Relaxed structures from a DFT study of an O vacancy near the interface of HfO2/SiO2 on Si(001)

They can include metastable forms and reference structures, such as a clean host or a free molecule. Learned potentials proposed many of the starting structures, and made any amorphous part.

A reaction's end (H5Hf33O129Si122, charge +1), relaxed in r2SCAN:
289
Lattice="10.8885 0 0 0 10.8885 0 1.0762 -0.3654 37.9438" pbc="T T T"
O 2.843 2.728 0.092
O 8.301 8.107 0.159
Si 4.021 3.854 0.26
Si 9.428 9.28 0.271
Si 1.582 1.737 0.406
Si 1.983 7.045 0.358
Si 4.08 9.38 0.392
Si 7.176 6.979 0.496
Si 7.501 1.814 0.56
Si 9.173 3.588 0.595
Si 0.225 8.154 1.525
Si 2.813 0.05 1.593
Si 5.659 2.788 1.636
Si 8.458 0.03 1.712
Si 3.016 5.463 1.697
Si 5.611 8.206 1.733
Si 0.093 2.771 1.841
Si 8.294 5.392 1.784
Si 4.257 1.381 2.958
Si 9.77 6.802 2.985
Si 1.516 9.535 2.984
Si 7.013 9.58 3.041
Si 6.913 4.109 3.145
Si 1.551 4.164 3.058
Si 4.327 6.806 3.113
Si 9.774 1.301 3.183
Si 5.613 0.036 4.376
Si 2.918 2.743 4.362
Si 8.338 2.713 4.428
Si 0.204 5.498 4.427
Si 2.899 8.193 4.372
Si 8.39 8.174 4.358
Si 5.633 5.473 4.521
Si 0.246 10.842 4.481
Si 1.597 1.378 5.777
Si 6.971 1.371 5.772
Si 4.241 4.085 5.79
Si 9.723 4.098 5.763
Si 7.046 6.843 5.793
Si 1.557 6.852 5.772
Si 4.272 9.547 5.753
Si 9.723 9.505 5.785
Si 8.352 0.004 7.104
Si 0.205 2.736 7.121
Si 5.628 2.737 7.13
Si 2.901 5.478 7.124
Si 5.652 8.198 7.128
Si 2.941 0.024 7.151
Si 8.384 5.457 7.153
Si 11.084 8.166 7.154
Si 4.307 1.385 8.516
Si 9.709 1.368 8.467
Si 1.554 4.122 8.483
Si 6.991 4.09 8.49
Si 4.286 6.815 8.484
Si 9.736 6.814 8.53
Si 1.561 9.535 8.492
Si 7.019 9.553 8.496
Si 11.049 -0.013 9.823
Si 8.341 2.715 9.845
Si 2.949 2.791 9.829
Si 5.687 0.032 9.863
Si 5.642 5.454 9.855
Si 11.092 5.451 9.879
Si 2.944 8.187 9.85
Si 8.361 8.185 9.872
Si 1.557 1.386 11.068
Si 9.678 4.092 11.19
Si 1.579 6.829 11.215
Si 6.983 6.824 11.219
Si 4.348 9.541 11.194
Si 7.022 1.366 11.283
Si 4.312 4.111 11.267
Si 9.7 9.545 11.264
Si 2.962 0.093 12.399
Si 11.057 2.663 12.427
Si 2.961 5.521 12.601
Si 8.337 5.471 12.572
Si 5.676 8.189 12.632
Si 11.106 8.184 12.578
Si 8.326 -0.03 12.696
Si 5.674 2.736 12.654
Si 1.525 4.047 13.707
Si 1.666 9.616 13.749
Si 4.277 1.317 13.929
Si 9.786 1.333 13.927
Si 9.731 6.824 13.934
Si 7.013 4.128 14.025
Si 4.251 6.921 14.048
Si 6.998 9.491 14.158
Si 2.623 2.525 15.061
Si 10.938 5.191 15.072
Si 0.56 0.197 15.169
Si 8.732 2.981 15.183
Si 3.277 8.775 15.22
Si 5.089 10.407 15.244
Si 5.853 5.771 15.309
Si 8.238 7.855 15.463
O 1.569 1.403 15.626
O 9.846 4.094 15.691
O 7.059 6.772 15.775
H 0.843 5.817 16.155
O 3.066 3.352 16.395
O 8.178 2.204 16.515
H 5.358 -0.047 16.646
O 11.198 10.257 16.573
O 5.124 5.409 16.726
O 2.485 8.647 16.69
O 8.904 8.106 16.961
Si 1.283 9.363 17.532
Si 2.603 3.395 17.94
O 6.482 3.554 17.93
Si 7.87 2.725 18.009
O 10.033 5.921 17.993
O 1.077 3.982 18.078
Si 5.318 4.657 18.128
Si 9.787 7.512 18.191
O 11.221 8.258 18.241
O 2.702 1.905 18.544
O 9.233 3.476 18.519
O 3.831 4.221 18.643
Si 10.511 4.502 18.632
O 1.97 10.261 18.697
O 7.476 1.5 18.966
O 5.947 5.588 19.305
Si 2.084 0.774 19.493
O 9.011 7.736 19.641
O 0.587 1.31 19.868
O 6.7 10.071 19.987
Si 7.56 0.551 20.248
O 10.741 4.759 20.211
O 9.155 0.263 20.452
Si 6.399 5.191 20.807
O 2.948 0.603 20.852
Si 10.424 1.047 21.035
O 7.849 4.548 21.097
Si 9.211 7.993 21.228
Hf 6.022 8.793 21.297
O 5.306 4.151 21.448
O 6.39 6.658 21.528
O 7.096 1.218 21.641
O 10.37 8.967 21.599
O 3.276 5.764 21.669
Hf 9.742 4.481 21.81
O 10.059 2.425 21.899
O 4.173 8.239 21.92
O 9.349 6.591 22.102
O 1.571 7.704 22.148
O 7.867 8.564 22.066
O 2.855 3.156 22.169
Si 3.907 4.368 22.189
O 11.105 0.299 22.311
Si 3.031 7.188 22.376
O 5.423 10.268 22.573
Hf 3.152 1.04 22.755
Hf 0.715 9.243 23.11
O 11.312 4.834 23.151
Hf 7.599 6.633 23.336
O 2.609 9.968 23.288
Hf 6.593 0.849 23.516
O 4.908 1.947 23.57
O 1.616 1.822 23.747
O 6.491 5.002 23.84
Hf 10.454 1.556 23.918
O 3.863 4.596 23.853
O 8.426 1.979 24.003
O 8.88 4.862 23.968
O 3.356 7.203 24.057
O 5.895 7.604 24.063
Hf 4.462 9.19 24.116
Hf 1.865 3.836 24.165
Hf 10.445 6.037 24.731
O 11.475 7.835 24.656
O 10.63 10.61 24.701
O 8.732 7.433 24.822
O 6.258 10.137 24.885
Hf 7.526 3.596 25.009
Hf 5.06 5.918 24.986
O 3.741 0.33 25.074
O 11.01 3.081 25.244
O 6.59 1.666 25.537
O 1.383 5.481 25.483
Hf 4.554 2.194 25.698
O 2.731 3.024 25.907
O 5.607 4.006 25.958
Hf 2.175 7.32 25.995
O 3.718 8.78 26.034
O 6.705 6.287 26.358
O 3.769 6.005 26.502
O 9.81 6.019 26.639
O 8.654 9.693 26.59
Hf 10.553 10.458 26.744
Hf 6.872 10.622 26.735
O 1.474 0.782 26.843
Hf 8.319 7.532 26.822
O 8.009 3.751 26.907
O 1.264 9.112 26.878
Hf 3.053 10.49 26.905
O 9.919 1.458 26.994
Hf 0.945 2.72 27.124
O 4.682 0.914 27.362
O 6.447 8.854 27.573
Hf 6.519 4.887 27.897
O 2.025 6.946 28.063
O 7.251 1.121 28.185
O 10.381 3.878 28.174
O 2.216 3.793 28.336
O 9.982 7.82 28.264
Hf 8.856 2.455 28.368
O 4.893 3.709 28.506
Hf 3.426 5.449 28.46
O 8.016 6.13 28.567
Hf 9.925 5.753 28.782
O 10.645 10.319 28.827
O 5.226 6.398 28.861
Hf 0.872 8.517 28.941
O 2.751 9.771 28.896
Hf 5.583 1.871 29.218
O 0.877 1.87 29.372
O 7.326 3.471 29.407
Hf 5.71 8.343 29.385
O 5.393 10.532 29.703
O 3.683 1.555 29.887
O 11.384 6.699 30.121
Hf 2.266 2.993 30.212
H 1.344 6.169 30.195
O 9.266 1.839 30.257
O 7.335 8.225 30.342
O 2.763 5.245 30.351
Hf 3.602 10.421 30.543
Hf 10.854 0.451 30.57
O 9.597 4.698 30.733
O 4.35 8.49 30.903
O 11.672 9.243 30.884
O 5.908 2.419 31.232
Hf 8.021 3.262 31.412
O 1.879 0.833 31.591
O 1.082 3.86 31.754
O 3.587 3.389 31.944
Si 7.689 8.388 31.91
Si 10.614 4.813 32.065
O 7.038 4.908 32.052
O 9.152 7.772 32.102
Hf 11.129 7.809 32.221
O 9.892 0.063 32.284
O 2.308 7.15 32.302
O 7.487 9.93 32.321
Si 4.858 2.543 32.467
Hf 2.679 5.136 32.495
O 7.872 1.716 32.626
O 6.48 7.57 32.727
O 3.117 9.82 32.712
O 4.192 1.086 32.807
Si 8.424 0.238 32.934
O 4.694 5.931 32.946
Si 2.669 0.466 32.993
Hf 3.978 7.968 32.962
O 9.757 3.712 33.055
Si 6.366 5.924 33.078
O 5.402 3.274 33.814
O 11.129 8.691 33.949
O 1.865 0.788 34.31
O 2.269 5.223 34.399
O 8.254 0.066 34.55
O 7.149 5.818 34.496
Si 9.949 3.474 34.712
O 3.332 7.598 34.795
O 11.468 2.897 35.059
O 8.745 2.534 35.204
O 9.18 7.479 35.227
O 3.445 2.544 35.278
O 9.605 4.937 35.308
Si 1.909 1.97 35.443
Si 5.08 2.777 35.361
Si 10.668 8.151 35.406
Si 7.793 1.256 35.549
O 6.17 1.552 35.489
Si 8.43 6.06 35.49
Si 2.344 6.457 35.456
O 11.741 6.998 35.767
O 5.413 3.797 36.584
O 10.739 9.258 36.605
O 1.837 1.274 36.896
O 2.82 5.879 36.888
O 8.146 0.815 37.045
O 7.8 6.007 36.978
H 5.807 9.584 37.123
H 10.728 3.634 37.203
O 4.08 7.875 37.841

A reaction's end (H5Hf33O129Si122, charge +1), relaxed in r2SCAN:
289
Lattice="10.8885 0 0 0 10.8885 0 1.0762 -0.3654 37.9438" pbc="T T T"
O 2.873 2.704 0.1
O 8.325 8.097 0.156
Si 4.046 3.835 0.273
Si 2 7.019 0.327
Si 9.456 9.267 0.256
Si 1.615 1.71 0.425
Si 4.1 9.352 0.382
Si 7.214 6.957 0.497
Si 7.528 1.79 0.57
Si 9.194 3.57 0.6
Si 0.251 8.134 1.51
Si 2.842 0.022 1.598
Si 5.685 2.768 1.642
Si 8.488 0.009 1.715
Si 3.03 5.449 1.688
Si 5.635 8.182 1.722
Si 0.118 2.754 1.843
Si 8.322 5.374 1.794
Si 4.281 1.36 2.961
Si 9.798 6.789 2.983
Si 1.536 9.512 2.981
Si 7.033 9.56 3.035
Si 6.934 4.093 3.15
Si 1.571 4.15 3.057
Si 4.344 6.79 3.106
Si 9.796 1.286 3.185
Si 5.637 0.017 4.376
Si 2.938 2.727 4.36
Si 8.359 2.697 4.43
Si 0.226 5.484 4.428
Si 2.919 8.175 4.371
Si 8.411 8.158 4.355
Si 5.648 5.458 4.518
Si 0.267 10.824 4.479
Si 1.615 1.363 5.775
Si 6.99 1.354 5.773
Si 4.258 4.071 5.789
Si 9.742 4.085 5.763
Si 1.577 6.837 5.774
Si 7.063 6.827 5.79
Si 4.29 9.532 5.751
Si 9.741 9.49 5.783
Si 2.959 0.01 7.149
Si 8.37 -0.01 7.105
Si 0.223 2.721 7.12
Si 5.645 2.723 7.128
Si 2.919 5.463 7.125
Si 5.67 8.183 7.126
Si 8.4 5.443 7.151
Si 0.212 8.153 7.153
Si 4.322 1.373 8.515
Si 9.725 1.356 8.467
Si 1.569 4.108 8.484
Si 7.006 4.077 8.489
Si 4.302 6.802 8.483
Si 9.75 6.802 8.528
Si 1.576 9.523 8.49
Si 7.035 9.54 8.496
Si 11.064 -0.025 9.823
Si 8.355 2.703 9.844
Si 2.963 2.779 9.83
Si 2.958 8.175 9.848
Si 5.702 0.02 9.862
Si 5.657 5.442 9.855
Si 11.106 5.439 9.877
Si 8.376 8.173 9.872
Si 1.57 1.376 11.069
Si 9.691 4.082 11.19
Si 1.592 6.818 11.213
Si 6.996 6.813 11.219
Si 4.36 9.533 11.192
Si 7.035 1.356 11.281
Si 4.325 4.101 11.268
Si 9.714 9.534 11.263
Si 2.975 0.083 12.401
Si 11.069 2.654 12.428
Si 2.973 5.513 12.601
Si 8.349 5.461 12.573
Si 5.687 8.181 12.628
Si 11.119 8.173 12.577
Si 8.338 -0.04 12.694
Si 5.686 2.726 12.655
Si 1.536 4.04 13.707
Si 1.676 9.607 13.75
Si 4.288 1.311 13.931
Si 9.794 1.326 13.926
Si 9.741 6.816 13.933
Si 7.022 4.121 14.027
Si 4.26 6.919 14.046
Si 7.008 9.483 14.154
Si 2.631 2.518 15.063
Si 10.948 5.183 15.073
Si 0.567 0.189 15.167
Si 8.74 2.973 15.185
Si 3.286 8.773 15.224
Si 5.101 10.4 15.243
Si 5.859 5.768 15.307
Si 8.245 7.849 15.458
O 1.578 1.393 15.622
O 9.856 4.085 15.69
O 7.069 6.764 15.774
H 0.851 5.809 16.156
O 3.064 3.344 16.399
O 8.186 2.198 16.518
H 5.376 -0.056 16.645
O 11.204 10.253 16.571
O 5.115 5.415 16.718
O 2.498 8.653 16.696
O 8.912 8.112 16.952
Si 1.29 9.365 17.535
Si 2.597 3.396 17.944
O 6.48 3.563 17.906
Si 7.865 2.732 18.006
O 10.029 5.927 17.988
O 1.072 3.988 18.079
Si 5.313 4.66 18.119
Si 9.79 7.518 18.187
O 11.228 8.255 18.237
O 9.226 3.485 18.518
O 2.686 1.91 18.557
O 3.828 4.222 18.64
Si 10.505 4.509 18.633
O 1.966 10.266 18.704
O 7.46 1.518 18.971
O 5.943 5.589 19.296
Si 2.069 0.778 19.506
O 9.011 7.754 19.631
O 0.569 1.305 19.879
O 6.674 10.093 19.988
O 10.731 4.768 20.211
Si 7.537 0.57 20.255
O 9.13 0.277 20.462
Si 6.381 5.205 20.804
O 2.929 0.612 20.868
Si 10.401 1.059 21.047
O 7.83 4.563 21.1
Si 9.2 8.012 21.219
Hf 6 8.814 21.297
O 5.282 4.17 21.442
O 6.369 6.678 21.513
O 7.071 1.239 21.646
O 10.356 8.986 21.601
O 3.252 5.782 21.665
Hf 9.726 4.496 21.809
O 10.04 2.443 21.902
O 4.148 8.257 21.917
O 9.334 6.607 22.088
O 7.851 8.581 22.05
O 2.835 3.17 22.169
Si 3.883 4.385 22.186
O 1.546 7.721 22.155
O 11.072 0.315 22.331
Si 3.009 7.204 22.375
O 5.4 10.291 22.573
Hf 3.132 1.062 22.769
Hf 0.694 9.26 23.12
O 11.292 4.842 23.154
Hf 7.582 6.656 23.32
O 2.586 9.985 23.293
Hf 6.568 0.871 23.522
O 4.888 1.974 23.581
O 1.593 1.845 23.755
O 3.836 4.617 23.85
O 6.468 5.032 23.815
Hf 10.434 1.575 23.934
O 8.404 2.002 24.006
O 8.859 4.888 23.961
O 5.878 7.631 24.047
O 3.336 7.219 24.056
Hf 4.438 9.207 24.111
Hf 1.845 3.856 24.174
Hf 10.426 6.058 24.731
O 11.463 7.854 24.665
O 10.632 10.639 24.732
O 8.723 7.468 24.795
O 6.216 10.163 24.889
Hf 7.501 3.628 24.994
Hf 5.036 5.944 24.974
O 3.702 0.368 25.075
O 10.989 3.101 25.262
O 6.569 1.69 25.544
O 1.372 5.502 25.482
Hf 4.535 2.226 25.714
O 2.708 3.049 25.926
O 5.589 4.04 25.916
Hf 2.152 7.337 26.007
O 3.7 8.797 26.026
O 6.695 6.305 26.332
O 3.762 6.044 26.513
O 8.615 9.764 26.545
O 9.793 6.032 26.622
Hf 6.828 -0.233 26.739
Hf 8.302 7.585 26.786
Hf 10.525 10.461 26.773
O 1.451 0.811 26.893
O 7.983 3.778 26.898
O 1.263 9.135 26.882
Hf 3.021 10.503 26.895
O 9.916 1.483 27.036
Hf 0.921 2.755 27.143
O 4.685 0.906 27.357
O 6.469 8.853 27.571
Hf 6.497 4.936 27.875
O 1.94 6.914 28.092
O 9.97 7.929 28.093
O 7.248 1.147 28.184
O 10.362 3.937 28.203
Hf 8.844 2.523 28.355
O 4.891 3.678 28.405
O 2.192 3.831 28.367
Hf 3.383 5.475 28.479
O 8.022 6.164 28.559
Hf 9.949 5.867 28.775
O 5.22 6.416 28.843
O 2.758 9.743 28.873
O 10.616 10.35 28.865
Hf 0.83 8.519 28.966
Hf 5.569 1.894 29.168
O 0.858 1.943 29.41
O 7.263 3.481 29.402
Hf 5.726 8.353 29.382
O 5.374 10.511 29.683
O 3.676 1.545 29.867
Hf 2.32 2.999 30.233
O 11.093 6.93 30.192
O 9.225 1.887 30.265
O 3.111 5.061 30.406
O 7.343 8.228 30.358
Hf 3.578 10.408 30.515
Hf 10.838 0.524 30.562
O 9.521 4.677 30.756
O 4.349 8.489 30.91
O 0.902 9.411 30.88
O 5.846 2.441 31.225
Hf 7.91 3.233 31.378
O 1.881 0.92 31.619
O 1.123 4.077 31.703
Si 7.692 8.426 31.922
Si 10.527 4.615 32.008
O 3.492 3.225 32.105
O 7.058 4.921 32.078
Hf 11.156 7.979 32.093
O 9.169 7.882 32.16
O 9.861 0.077 32.267
O 2.278 7.1 32.265
O 7.436 9.967 32.313
Si 4.852 2.456 32.513
Hf 2.869 5.124 32.486
O 7.811 1.718 32.637
H 10.699 5.901 32.747
O 6.501 7.591 32.745
O 3.027 9.798 32.687
O 4.247 0.968 32.827
Si 8.396 0.249 32.928
Hf 3.925 7.994 32.94
Si 2.667 0.465 32.99
O 4.739 5.938 32.974
O 9.821 3.576 33.068
Si 6.412 5.958 33.097
O 5.423 3.22 33.83
O 11.174 8.694 33.93
O 1.896 0.766 34.33
O 2.241 5.214 34.349
O 8.27 0.063 34.546
O 7.178 5.825 34.515
Si 9.986 3.428 34.746
O 3.313 7.582 34.768
O 11.499 2.863 35.096
O 8.765 2.519 35.243
O 9.642 4.924 35.247
O 9.207 7.476 35.216
O 3.473 2.519 35.304
Si 5.107 2.749 35.388
Si 2.331 6.431 35.425
Si 10.695 8.156 35.375
O 6.193 1.525 35.528
Si 1.943 1.937 35.469
Si 8.476 6.053 35.487
Si 7.815 1.23 35.572
O 11.739 6.982 35.758
O 5.439 3.784 36.596
O 10.762 9.25 36.591
O 1.869 1.234 36.917
O 2.83 5.857 36.854
O 7.868 5.963 36.979
O 8.18 0.773 37.059
H 5.825 9.565 37.116
H 10.734 3.632 37.206
O 4.103 7.848 37.82

A reaction's end (H5Hf33O129Si122, charge +1), relaxed in r2SCAN:
289
Lattice="10.8885 0 0 0 10.8885 0 1.0762 -0.3654 37.9438" pbc="T T T"
O 2.874 2.739 0.104
O 8.328 8.118 0.176
Si 4.05 3.867 0.276
Si 9.453 9.291 0.304
Si 1.611 1.748 0.409
Si 2.007 7.053 0.363
Si 4.104 9.387 0.401
Si 7.203 6.987 0.505
Si 7.534 1.825 0.567
Si 9.201 3.597 0.603
Si 0.251 8.157 1.541
Si 2.835 0.057 1.599
Si 5.685 2.791 1.642
Si 8.476 0.041 1.731
Si 3.036 5.472 1.707
Si 5.633 8.21 1.74
Si 0.118 2.775 1.847
Si 8.318 5.398 1.792
Si 4.279 1.387 2.964
Si 9.791 6.806 2.996
Si 1.54 9.542 2.993
Si 1.571 4.169 3.065
Si 4.346 6.813 3.122
Si 7.03 9.585 3.052
Si 9.796 1.31 3.194
Si 6.935 4.114 3.152
Si 5.629 0.04 4.385
Si 2.937 2.747 4.368
Si 8.357 2.718 4.437
Si 0.221 5.5 4.436
Si 2.918 8.198 4.381
Si 8.408 8.178 4.366
Si 0.265 -0.043 4.49
Si 5.651 5.475 4.527
Si 1.614 1.382 5.783
Si 6.987 1.374 5.778
Si 4.257 4.089 5.796
Si 9.74 4.102 5.772
Si 7.062 6.845 5.8
Si 1.574 6.855 5.779
Si 9.74 9.508 5.792
Si 4.288 9.552 5.762
Si 8.366 0.006 7.11
Si 0.219 2.736 7.128
Si 5.642 2.739 7.135
Si 2.915 5.479 7.13
Si 5.666 8.199 7.135
Si 2.954 0.026 7.158
Si 8.397 5.459 7.16
Si 0.209 8.168 7.16
Si 4.319 1.387 8.521
Si 9.721 1.369 8.474
Si 1.567 4.123 8.488
Si 7.003 4.091 8.495
Si 4.298 6.816 8.49
Si 9.748 6.816 8.535
Si 1.572 9.537 8.498
Si 7.032 9.555 8.501
Si 11.058 -0.014 9.829
Si 8.35 2.714 9.849
Si 2.958 2.791 9.834
Si 5.697 0.032 9.867
Si 5.652 5.454 9.861
Si 11.101 5.45 9.882
Si 2.953 8.186 9.855
Si 8.371 8.186 9.877
Si 1.565 1.387 11.072
Si 9.686 4.092 11.193
Si 1.586 6.827 11.218
Si 6.992 6.825 11.223
Si 4.356 9.543 11.196
Si 7.03 1.365 11.286
Si 4.32 4.111 11.272
Si 9.708 9.543 11.269
Si 2.969 0.091 12.403
Si 11.062 2.661 12.431
Si 2.965 5.519 12.605
Si 8.344 5.47 12.575
Si 5.682 8.189 12.632
Si 11.111 8.179 12.583
Si 8.33 -0.033 12.699
Si 5.679 2.733 12.658
Si 1.528 4.045 13.71
Si 1.671 9.613 13.75
Si 4.282 1.315 13.934
Si 9.788 1.331 13.929
Si 9.734 6.821 13.94
Si 7.017 4.128 14.025
Si 4.254 6.923 14.046
Si 7 9.489 14.16
Si 2.623 2.518 15.061
Si 10.94 5.186 15.077
Si 0.56 0.19 15.168
Si 8.732 2.978 15.185
Si 3.279 8.774 15.224
Si 5.092 10.404 15.249
Si 5.851 5.77 15.306
Si 8.235 7.851 15.464
O 1.57 1.394 15.625
O 9.848 4.087 15.696
O 7.056 6.768 15.781
H 0.846 5.811 16.159
O 3.056 3.342 16.399
O 8.166 2.201 16.513
O 11.196 10.25 16.571
H 5.364 -0.051 16.651
O 5.106 5.405 16.714
O 2.485 8.643 16.693
O 8.899 8.109 16.961
Si 1.278 9.355 17.532
Si 2.582 3.387 17.941
O 6.46 3.552 17.921
Si 7.847 2.723 18.005
O 10.019 5.915 17.979
O 1.056 3.972 18.074
Si 5.293 4.652 18.115
Si 9.781 7.506 18.187
O 11.217 8.247 18.237
O 9.209 3.475 18.518
O 2.677 1.901 18.553
O 3.809 4.218 18.639
Si 10.49 4.497 18.625
O 1.959 10.253 18.701
O 7.449 1.502 18.966
O 5.916 5.587 19.293
Si 2.063 0.766 19.5
O 9.005 7.721 19.636
O 0.563 1.29 19.878
O 6.663 10.073 19.977
Si 7.531 0.546 20.244
O 10.714 4.757 20.203
O 9.125 0.249 20.442
Si 6.356 5.187 20.795
O 2.928 0.597 20.858
Si 10.389 1.034 21.037
O 7.809 4.553 21.086
Si 9.194 7.982 21.223
Hf 5.987 8.794 21.285
O 5.272 4.145 21.443
O 6.343 6.653 21.519
O 7.075 1.209 21.642
O 10.348 8.961 21.6
O 3.247 5.756 21.682
Hf 9.7 4.455 21.79
O 10.019 2.413 21.892
O 4.14 8.231 21.927
O 7.836 8.547 22.037
O 9.34 6.582 22.106
O 2.834 3.149 22.179
Si 3.883 4.362 22.204
O 1.533 7.686 22.169
O 11.056 0.291 22.321
Si 2.999 7.179 22.388
O 5.405 10.261 22.568
Hf 3.136 1.038 22.76
O 11.277 4.793 23.125
Hf 0.693 9.253 23.11
Hf 7.551 6.616 23.309
O 2.587 9.964 23.278
Hf 6.576 0.842 23.519
O 4.895 1.946 23.573
O 1.588 1.806 23.736
O 6.442 4.996 23.841
Hf 10.428 1.541 23.938
O 3.833 4.586 23.869
O 8.839 4.863 23.933
O 8.403 1.982 24.006
O 3.321 7.196 24.067
O 5.862 7.594 24.064
Hf 4.431 9.18 24.11
Hf 1.831 3.819 24.167
Hf 10.428 6.067 24.624
O 8.701 7.471 24.749
O 11.452 7.865 24.667
O 10.633 10.597 24.72
O 6.195 10.145 24.892
Hf 7.502 3.607 25.006
Hf 5.023 5.92 25.008
O 3.702 0.337 25.067
O 11.002 3.045 25.261
O 1.347 5.495 25.428
O 6.571 1.672 25.538
Hf 4.537 2.197 25.697
O 2.71 3.013 25.911
O 5.578 4.012 25.972
Hf 2.124 7.31 26.012
O 3.7 8.764 26.026
O 6.687 6.278 26.338
O 3.72 6.05 26.537
O 9.764 5.974 26.504
O 8.565 9.788 26.49
Hf 6.778 -0.231 26.749
Hf 8.273 7.615 26.73
Hf 10.498 10.377 26.752
O 1.45 0.739 26.855
O 7.998 3.749 26.902
O 1.303 9.112 26.889
Hf 3.041 10.476 26.892
O 9.92 1.403 27.026
Hf 0.959 2.671 27.141
O 4.693 0.897 27.349
O 6.487 8.822 27.565
Hf 6.526 4.911 27.903
O 10.005 7.985 27.891
O 10.398 3.858 28.127
O 1.792 6.813 28.121
O 7.246 1.136 28.195
O 2.233 3.779 28.346
Hf 8.859 2.451 28.355
O 4.911 3.704 28.507
Hf 3.388 5.442 28.498
Hf 9.996 5.78 28.523
O 8.091 6.164 28.507
O 5.237 6.402 28.848
Hf 0.844 8.564 28.937
O 2.76 9.711 28.886
O 10.641 10.323 28.871
Hf 5.605 1.901 29.237
O 0.928 1.871 29.373
O 7.347 3.497 29.409
Hf 5.767 8.333 29.398
O 5.401 10.482 29.667
O 3.724 1.524 29.898
O 10.761 7.025 30.12
O 9.3 1.843 30.238
Hf 2.33 2.983 30.238
O 2.933 5.154 30.389
O 7.401 8.214 30.363
H 9.867 7.274 30.469
Hf 3.608 10.38 30.528
Hf 10.897 0.493 30.584
O 9.643 4.674 30.706
O 4.397 8.471 30.912
O 0.919 9.293 30.902
O 5.928 2.45 31.24
Hf 8.076 3.314 31.395
O 1.944 0.864 31.606
O 1.121 3.852 31.739
Si 7.74 8.427 31.932
O 3.587 3.349 32.032
Si 10.664 4.826 32.012
O 7.087 4.95 32.044
O 9.228 7.856 32.121
O 9.936 0.084 32.292
O 2.353 7.173 32.287
Hf 11.251 7.893 32.278
O 7.52 9.975 32.309
Si 4.905 2.548 32.502
Hf 2.692 5.139 32.478
O 7.927 1.759 32.611
O 3.166 9.828 32.71
O 6.54 7.602 32.754
Si 8.462 0.28 32.928
O 4.279 1.077 32.855
Si 2.743 0.485 33
O 4.745 5.955 32.956
Hf 4.039 7.974 32.971
O 9.814 3.76 33.055
Si 6.414 5.947 33.086
O 5.467 3.298 33.832
O 11.175 8.764 33.996
O 1.929 0.804 34.313
O 2.297 5.252 34.393
O 8.287 0.101 34.541
O 7.204 5.831 34.5
Si 10.005 3.506 34.706
O 3.365 7.617 34.795
O 11.52 2.917 35.056
O 8.799 2.564 35.198
O 9.222 7.506 35.236
O 3.495 2.57 35.29
O 9.662 4.964 35.319
Si 1.959 1.99 35.442
Si 5.129 2.805 35.377
Si 10.703 8.185 35.438
O 6.222 1.584 35.513
Si 8.48 6.079 35.498
Si 2.379 6.474 35.457
Si 7.844 1.289 35.551
O 11.779 7.029 35.771
O 5.448 3.823 36.605
O 10.77 9.281 36.642
O 1.875 1.293 36.896
O 2.847 5.892 36.89
O 8.209 0.834 37.041
O 7.841 6.022 36.98
H 5.832 9.591 37.132
H 10.754 3.637 37.208
O 4.102 7.884 37.849
